Relaxed structures from a DFT study of Ga on As's site at the As core of the 30° Shockley partial in GaAs (F-43m)

They can include metastable forms and reference structures, such as a clean host or a free molecule. Learned potentials proposed many of the starting structures, and made any amorphous part.

The defect in the dipole's cell (As287Ga289, charge +2), relaxed in r2SCAN:
576
Lattice="21.4436 -19.6645 0.9696 20.3312 19.6645 -0.8532 0 0 16.0337" pbc="T T T"
As 12.496 9.422 -0.364
Ga 28.724 10.216 -0.288
As 17.193 6.137 -0.186
As 24.15 6.117 -0.152
Ga 19.514 6.94 -0.154
Ga 26.458 6.929 -0.205
As 19.487 9.397 -0.168
As 26.425 9.38 -0.21
Ga 14.83 10.223 -0.238
Ga 21.805 10.203 -0.162
As 14.857 12.685 -0.208
Ga 24.119 13.469 -0.153
As 21.91 2.849 -0.071
Ga 17.258 3.682 -0.12
Ga 24.218 3.665 -0.096
As 21.806 12.662 -0.125
Ga 17.188 13.49 -0.137
As 24.148 15.93 -0.075
Ga 22.021 0.396 0.046
As 17.256 15.949 -0.047
Ga 19.588 16.776 -0.021
Ga 15.162 0.417 0.067
Ga 26.859 -2.86 0.238
As 12.886 -0.416 0.157
Ga 12.944 -2.886 0.284
As 29.294 -6.932 0.401
As 31.642 -3.584 0.396
Ga 10.72 -6.278 0.475
Ga 31.622 -6.066 0.495
As 10.71 -3.86 0.479
As 8.389 -7.015 0.595
Ga 6.13 -2.944 0.725
Ga 33.996 -2.809 0.858
As 6.335 -0.462 0.866
Ga 4.021 0.439 1.01
As 41.239 -0.424 1.106
Ga 38.947 0.416 1.166
As 4.249 2.885 1.206
As 34.169 -0.367 1.289
Ga 6.604 3.682 1.254
As 6.652 6.142 1.374
Ga 9.542 -0.702 1.523
Ga 34.493 3.747 1.506
As 34.532 6.189 1.541
Ga 8.992 6.942 1.551
Ga 11.33 10.261 1.616
As 11.442 2.906 1.67
As 32.196 2.989 1.678
As 13.697 6.164 1.718
Ga 29.91 6.99 1.674
As 29.892 9.429 1.696
Ga 13.769 3.711 1.797
As 27.623 6.128 1.792
Ga 16.025 6.961 1.803
As 16.003 9.418 1.781
As 22.948 9.373 1.841
Ga 18.328 10.218 1.834
Ga 25.258 10.173 1.804
As 25.236 12.618 1.838
As 18.425 2.856 1.909
As 25.382 2.851 1.912
Ga 20.74 3.664 1.92
Ga 27.681 3.673 1.852
As 20.672 6.117 1.86
Ga 22.986 6.922 1.852
As 18.341 12.677 1.871
Ga 20.661 13.485 1.89
As 23.215 -0.422 2.048
As 30.044 -0.411 1.955
Ga 25.518 0.398 2.011
As 20.714 15.945 1.977
Ga 23.033 16.765 1.959
As 16.257 -0.412 2.108
Ga 18.561 0.406 2.066
Ga 11.593 0.506 2.068
As 18.74 -16.785 2.212
Ga 21.053 -15.955 2.177
As 21.039 -3.685 2.189
Ga 16.39 -2.868 2.212
Ga 23.353 -2.874 2.192
As 21.114 -13.501 2.255
Ga 16.503 -12.666 2.314
Ga 23.434 -12.683 2.264
As 16.505 -10.216 2.337
As 23.454 -10.227 2.292
Ga 18.814 -9.403 2.292
Ga 25.779 -9.414 2.335
As 25.769 -6.957 2.307
As 18.788 -6.949 2.273
Ga 14.147 -6.146 2.348
Ga 21.101 -6.138 2.257
As 14.091 -3.69 2.293
As 28.051 -3.679 2.285
Ga 30.371 -2.824 2.323
Ga 28.093 -6.135 2.379
Ga 9.422 -2.965 2.43
Ga 32.17 0.649 2.384
As 30.451 -10.248 2.483
Ga 11.875 -9.44 2.465
As 11.855 -6.994 2.491
As 32.793 -6.927 2.535
Ga 7.209 -6.271 2.622
As 7.19 -3.841 2.698
Ga 35.133 -6.146 2.753
As 35.192 -3.686 2.843
Ga 37.546 -2.888 2.932
Ga 7.425 0.455 2.917
As 2.872 -0.432 2.976
Ga 0.576 0.425 3.031
As 37.799 -0.433 3.15
Ga 35.512 0.367 3.255
As 7.82 2.852 3.275
As 35.624 2.856 3.463
Ga 10.205 3.629 3.623
As 10.165 6.104 3.599
Ga 33.381 6.988 3.562
As 12.495 9.42 3.649
Ga 31.087 3.84 3.691
As 31.054 6.255 3.683
Ga 12.499 6.947 3.701
Ga 28.737 10.205 3.724
As 14.92 2.859 3.844
As 28.844 2.855 3.845
As 17.185 6.128 3.824
Ga 26.464 6.937 3.803
As 19.484 9.392 3.842
As 26.429 9.387 3.799
Ga 14.827 10.227 3.774
Ga 21.801 10.2 3.85
As 14.846 12.692 3.803
As 21.914 2.85 3.934
Ga 17.248 3.67 3.895
Ga 24.219 3.664 3.911
As 24.157 6.117 3.855
Ga 19.508 6.934 3.857
As 21.806 12.659 3.885
Ga 17.178 13.492 3.877
Ga 24.119 13.467 3.862
As 24.154 15.929 3.944
Ga 22.056 0.398 4.042
Ga 28.914 0.375 3.98
As 17.236 15.951 3.973
Ga 19.564 16.777 3.993
As 12.672 -0.414 4.142
As 19.757 -0.418 4.059
As 26.627 -0.425 4.058
Ga 15.019 0.407 4.071
As 22.2 -16.78 4.176
Ga 17.584 -15.96 4.23
Ga 24.53 -15.953 4.189
As 17.567 -3.687 4.21
As 24.53 -3.693 4.22
Ga 19.871 -2.871 4.182
As 17.646 -13.502 4.302
As 24.594 -13.499 4.271
Ga 19.956 -12.68 4.266
Ga 26.925 -12.685 4.334
As 19.969 -10.224 4.293
Ga 22.286 -9.41 4.291
As 15.323 -6.958 4.335
As 22.267 -6.955 4.271
Ga 17.628 -6.14 4.277
Ga 24.588 -6.147 4.296
Ga 12.897 -2.867 4.275
Ga 26.848 -2.869 4.255
As 13.051 -10.24 4.437
As 26.955 -10.223 4.353
Ga 15.349 -9.408 4.35
As 29.298 -6.929 4.409
As 31.659 -3.582 4.401
Ga 29.287 -9.402 4.461
Ga 10.664 -6.145 4.483
Ga 31.628 -6.065 4.501
As 10.596 -3.668 4.465
As 8.381 -7.014 4.611
Ga 6.14 -2.947 4.735
Ga 34.037 -2.845 4.852
As 6.369 -0.468 4.889
Ga 32.253 0.645 4.869
Ga 4.05 0.423 4.974
As 41.173 -0.421 5.126
Ga 38.88 0.418 5.203
As 4.258 2.875 5.213
As 34.382 -0.431 5.283
Ga 6.609 3.685 5.29
As 6.653 6.146 5.372
Ga 34.514 3.75 5.482
As 34.541 6.19 5.546
As 32.232 2.97 5.643
Ga 8.99 6.947 5.567
Ga 11.328 10.263 5.627
As 11.387 2.792 5.718
As 13.676 6.122 5.734
Ga 29.906 6.993 5.715
As 29.892 9.429 5.719
Ga 13.723 3.658 5.816
Ga 27.673 3.676 5.832
As 27.618 6.13 5.802
Ga 16.008 6.939 5.813
As 15.994 9.4 5.788
As 22.957 9.381 5.849
Ga 18.32 10.207 5.842
Ga 25.267 10.186 5.815
As 25.376 2.85 5.922
As 18.434 2.857 5.915
Ga 20.747 3.667 5.928
As 20.678 6.121 5.867
Ga 22.992 6.928 5.858
As 25.252 12.636 5.852
As 18.337 12.666 5.877
Ga 20.656 13.482 5.896
As 16.283 -0.418 6.044
As 30.241 -0.355 5.951
Ga 18.581 0.405 6.034
Ga 25.482 0.397 6.048
As 20.706 15.941 5.979
Ga 23.019 16.772 5.964
As 23.19 -0.425 6.073
As 18.724 -16.783 6.224
Ga 21.04 -15.951 6.188
As 21.036 -3.686 6.201
Ga 16.393 -2.871 6.199
Ga 23.349 -2.876 6.203
Ga 11.621 0.376 6.244
As 21.108 -13.497 6.264
Ga 16.508 -12.664 6.319
Ga 23.429 -12.675 6.274
As 16.506 -10.215 6.347
As 23.454 -10.22 6.3
Ga 18.815 -9.403 6.302
Ga 25.78 -9.407 6.345
As 18.787 -6.95 6.285
As 25.776 -6.948 6.315
Ga 14.153 -6.157 6.338
Ga 21.1 -6.14 6.268
As 14.096 -3.701 6.259
As 28.074 -3.659 6.29
Ga 30.4 -2.788 6.322
Ga 11.877 -9.451 6.441
As 11.861 -7.01 6.43
Ga 28.104 -6.121 6.386
As 30.45 -10.245 6.493
As 32.789 -6.926 6.547
Ga 7.223 -6.227 6.636
Ga 9.522 -3.021 6.603
As 7.221 -3.784 6.724
Ga 35.128 -6.145 6.775
As 35.175 -3.683 6.879
As 2.856 -0.424 6.945
Ga 37.524 -2.875 6.954
Ga 0.574 0.427 7.005
Ga 7.351 0.436 6.982
As 9.515 -0.625 7.246
As 37.714 -0.414 7.203
Ga 35.414 0.443 7.341
As 7.764 2.854 7.306
As 35.604 2.902 7.484
Ga 10.156 3.612 7.636
As 10.155 6.091 7.607
Ga 33.377 6.986 7.568
Ga 31.09 3.72 7.679
As 31.075 6.171 7.683
Ga 12.489 6.94 7.709
As 12.493 9.414 7.656
Ga 28.724 10.214 7.732
As 14.946 2.855 7.849
As 28.816 2.878 7.844
As 17.193 6.135 7.831
Ga 26.458 6.929 7.814
As 19.486 9.395 7.85
As 26.426 9.38 7.808
Ga 14.826 10.218 7.782
As 14.852 12.681 7.81
Ga 28.999 0.434 7.916
As 21.912 2.849 7.945
Ga 17.259 3.683 7.898
Ga 24.218 3.665 7.921
As 24.151 6.117 7.865
Ga 19.513 6.94 7.864
Ga 21.802 10.203 7.857
As 21.802 12.659 7.893
Ga 17.182 13.488 7.882
Ga 24.112 13.47 7.868
As 24.134 15.926 7.947
As 26.697 -0.413 8.036
As 17.246 15.947 7.972
Ga 19.574 16.778 8
As 12.962 -0.457 8.136
As 19.719 -0.416 8.073
Ga 15.207 0.413 8.059
Ga 22.023 0.396 8.059
As 22.196 -16.78 8.177
Ga 17.581 -15.953 8.246
Ga 24.526 -15.949 8.192
As 17.553 -3.684 8.216
As 24.538 -3.685 8.226
Ga 19.86 -2.868 8.189
As 17.643 -13.497 8.315
As 24.592 -13.496 8.273
Ga 19.954 -12.677 8.277
Ga 26.926 -12.691 8.343
As 19.971 -10.221 8.304
Ga 22.287 -9.406 8.301
As 15.311 -6.958 8.343
As 22.271 -6.951 8.28
Ga 17.618 -6.139 8.286
Ga 24.592 -6.14 8.303
Ga 12.982 -2.92 8.29
Ga 26.859 -2.861 8.255
As 13.034 -10.231 8.443
As 26.954 -10.227 8.36
Ga 15.34 -9.411 8.358
As 29.294 -6.93 8.42
As 31.643 -3.583 8.414
Ga 29.284 -9.402 8.471
Ga 10.73 -6.313 8.479
Ga 31.622 -6.065 8.513
As 10.753 -3.903 8.475
As 8.392 -7.017 8.613
Ga 6.097 -2.91 8.743
Ga 33.998 -2.808 8.876
As 6.136 -0.435 8.895
Ga 3.905 0.446 9.002
As 41.216 -0.422 9.125
Ga 38.931 0.417 9.184
As 4.224 2.887 9.228
As 34.174 -0.366 9.308
Ga 6.586 3.691 9.299
As 6.641 6.148 9.392
Ga 34.493 3.747 9.524
As 34.532 6.189 9.56
Ga 8.984 6.939 9.575
Ga 11.327 10.26 9.634
As 11.429 2.813 9.697
As 32.197 2.987 9.696
As 13.689 6.135 9.736
Ga 29.91 6.988 9.691
As 29.894 9.425 9.712
As 9.585 -0.631 9.779
Ga 13.745 3.678 9.812
As 27.623 6.127 9.809
Ga 16.016 6.948 9.82
As 15.999 9.406 9.798
Ga 25.271 10.195 9.821
As 18.432 2.859 9.925
As 25.382 2.851 9.93
Ga 20.744 3.67 9.937
Ga 27.681 3.672 9.87
As 20.679 6.123 9.876
Ga 22.991 6.932 9.869
As 22.96 9.386 9.857
Ga 18.323 10.213 9.851
As 25.263 12.646 9.851
As 18.337 12.672 9.888
Ga 20.656 13.485 9.907
As 30.046 -0.411 9.973
Ga 25.515 0.398 10.029
As 20.707 15.943 9.993
Ga 23.021 16.772 9.976
As 16.283 -0.415 10.115
As 23.211 -0.422 10.066
Ga 11.768 0.396 10.07
Ga 18.577 0.408 10.079
As 18.732 -16.784 10.228
Ga 21.044 -15.95 10.195
As 21.036 -3.684 10.205
Ga 16.408 -2.869 10.224
Ga 23.351 -2.873 10.209
As 21.11 -13.497 10.272
Ga 16.502 -12.665 10.333
Ga 23.43 -12.678 10.283
As 23.451 -10.224 10.309
Ga 18.812 -9.402 10.31
As 25.767 -6.955 10.324
As 18.786 -6.948 10.291
Ga 21.099 -6.137 10.275
As 14.117 -3.708 10.307
As 28.05 -3.678 10.303
Ga 30.371 -2.823 10.341
As 16.503 -10.214 10.355
Ga 25.776 -9.412 10.353
Ga 14.158 -6.162 10.361
Ga 28.092 -6.133 10.396
Ga 9.559 -3.024 10.408
Ga 32.173 0.647 10.403
As 30.449 -10.25 10.501
Ga 11.881 -9.456 10.477
As 11.87 -7.019 10.496
As 32.792 -6.928 10.552
Ga 7.235 -6.209 10.632
As 7.252 -3.764 10.688
Ga 35.132 -6.147 10.772
Ga 7.501 0.409 10.769
As 35.191 -3.686 10.863
Ga 37.545 -2.887 10.954
As 2.82 -0.426 10.999
Ga 0.546 0.426 11.057
As 37.803 -0.433 11.179
Ga 35.515 0.368 11.279
As 7.806 2.825 11.281
As 35.623 2.857 11.484
Ga 10.18 3.596 11.625
As 10.166 6.081 11.607
Ga 33.381 6.989 11.584
Ga 31.088 3.841 11.709
As 31.054 6.255 11.7
Ga 12.493 6.939 11.713
As 12.495 9.414 11.664
Ga 28.737 10.214 11.735
As 17.19 6.13 11.84
Ga 26.465 6.941 11.818
As 26.432 9.391 11.814
Ga 14.826 10.225 11.79
As 14.847 12.69 11.821
As 14.93 2.858 11.858
As 28.844 2.855 11.862
Ga 17.252 3.675 11.908
Ga 24.219 3.666 11.928
As 24.158 6.12 11.871
Ga 19.511 6.939 11.872
As 19.488 9.396 11.857
Ga 21.806 10.207 11.864
As 21.815 12.665 11.898
Ga 17.179 13.492 11.894
Ga 24.13 13.479 11.871
As 24.181 15.939 11.942
Ga 28.913 0.375 11.997
As 21.915 2.852 11.951
As 17.239 15.951 11.992
Ga 19.569 16.778 12.012
As 19.753 -0.415 12.084
As 26.626 -0.425 12.075
Ga 15.07 0.411 12.086
Ga 22.053 0.4 12.063
As 22.187 -16.779 12.192
Ga 17.583 -15.959 12.25
Ga 24.516 -15.945 12.205
As 17.567 -3.684 12.234
As 24.528 -3.692 12.237
Ga 19.872 -2.868 12.202
As 12.763 -0.437 12.17
As 17.645 -13.501 12.322
As 24.588 -13.492 12.289
Ga 19.955 -12.68 12.286
As 19.968 -10.223 12.313
Ga 22.285 -9.409 12.31
As 22.265 -6.954 12.289
Ga 17.627 -6.138 12.298
Ga 24.586 -6.146 12.314
Ga 12.942 -2.889 12.298
Ga 26.846 -2.868 12.272
Ga 26.92 -12.679 12.354
As 26.953 -10.219 12.37
Ga 15.348 -9.407 12.372
As 15.322 -6.957 12.36
As 29.298 -6.927 12.425
As 31.659 -3.581 12.418
As 13.05 -10.239 12.46
Ga 29.285 -9.399 12.476
Ga 10.683 -6.171 12.482
Ga 31.628 -6.063 12.518
As 10.654 -3.708 12.473
As 8.388 -7.005 12.617
Ga 6.167 -2.906 12.737
As 6.381 -0.439 12.815
Ga 34.037 -2.844 12.871
Ga 4.084 0.423 12.948
Ga 32.254 0.645 12.887
As 41.186 -0.423 13.169
Ga 38.89 0.417 13.237
As 4.256 2.877 13.218
As 34.383 -0.431 13.304
Ga 6.609 3.68 13.278
As 6.653 6.142 13.383
Ga 34.513 3.753 13.503
As 34.54 6.193 13.568
Ga 8.99 6.945 13.568
Ga 11.328 10.264 13.639
As 11.399 2.799 13.715
As 32.232 2.971 13.66
As 13.682 6.127 13.746
Ga 29.906 6.998 13.729
As 29.891 9.434 13.732
Ga 13.725 3.665 13.824
Ga 27.673 3.678 13.848
As 27.619 6.132 13.817
Ga 16.011 6.944 13.827
As 15.999 9.404 13.803
Ga 25.269 10.189 13.829
As 18.434 2.859 13.931
As 25.376 2.851 13.938
Ga 20.747 3.668 13.944
As 20.679 6.122 13.883
Ga 22.993 6.93 13.874
As 22.959 9.383 13.864
Ga 18.325 10.211 13.857
As 25.258 12.639 13.863
As 18.345 12.671 13.892
Ga 20.666 13.487 13.91
As 30.241 -0.354 13.968
As 20.727 15.947 13.992
Ga 23.049 16.774 13.966
As 16.274 -0.412 14.088
As 23.188 -0.425 14.093
Ga 18.576 0.408 14.065
Ga 25.481 0.398 14.066
As 18.725 -16.784 14.244
Ga 21.04 -15.953 14.207
As 21.034 -3.685 14.221
Ga 16.395 -2.866 14.226
Ga 23.348 -2.876 14.222
Ga 11.639 0.383 14.205
As 21.109 -13.499 14.285
Ga 16.508 -12.662 14.339
Ga 23.429 -12.676 14.294
As 23.454 -10.22 14.319
Ga 18.814 -9.401 14.322
As 18.785 -6.948 14.305
As 25.776 -6.948 14.333
Ga 21.098 -6.139 14.287
As 14.099 -3.693 14.305
As 28.073 -3.659 14.307
Ga 30.399 -2.787 14.338
As 16.505 -10.213 14.368
Ga 25.781 -9.407 14.364
Ga 14.151 -6.149 14.365
Ga 28.104 -6.12 14.402
As 30.451 -10.247 14.503
Ga 11.876 -9.442 14.465
As 11.858 -6.997 14.459
As 32.79 -6.925 14.562
Ga 7.229 -6.222 14.645
Ga 9.538 -3.021 14.564
As 7.237 -3.784 14.719
Ga 35.129 -6.145 14.79
As 35.177 -3.684 14.897
Ga 7.44 0.431 14.873
Ga 37.527 -2.876 14.972
As 9.573 -0.641 15.037
As 2.948 -0.425 14.968
Ga 0.635 0.419 15.041
As 37.716 -0.416 15.227
As 7.784 2.851 15.297
Ga 35.416 0.443 15.361
As 35.606 2.902 15.502
Ga 10.166 3.633 15.628
As 10.16 6.106 15.61
Ga 33.374 6.992 15.588
Ga 31.088 3.723 15.696
As 31.073 6.176 15.699
Ga 12.494 6.95 15.718
Ga 28.998 0.436 15.932
As 14.94 2.862 15.864
As 28.816 2.88 15.86
As 19.716 -0.415 16.099
As 26.698 -0.412 16.052
As 22.208 -16.783 16.194
Ga 24.535 -15.957 16.198
As 17.55 -3.68 16.242
As 24.539 -3.685 16.243
Ga 19.858 -2.869 16.211
Ga 17.583 -15.955 16.265
As 17.644 -13.498 16.332
As 24.598 -13.502 16.292
Ga 19.955 -12.679 16.296
As 19.972 -10.223 16.321
Ga 22.289 -9.407 16.319
As 22.272 -6.952 16.297
Ga 17.615 -6.136 16.306
Ga 24.593 -6.14 16.32
Ga 26.932 -12.696 16.354
As 26.956 -10.231 16.378
Ga 15.338 -9.406 16.379
As 15.307 -6.952 16.368
As 13.031 -10.222 16.467
Ga 29.286 -9.405 16.483
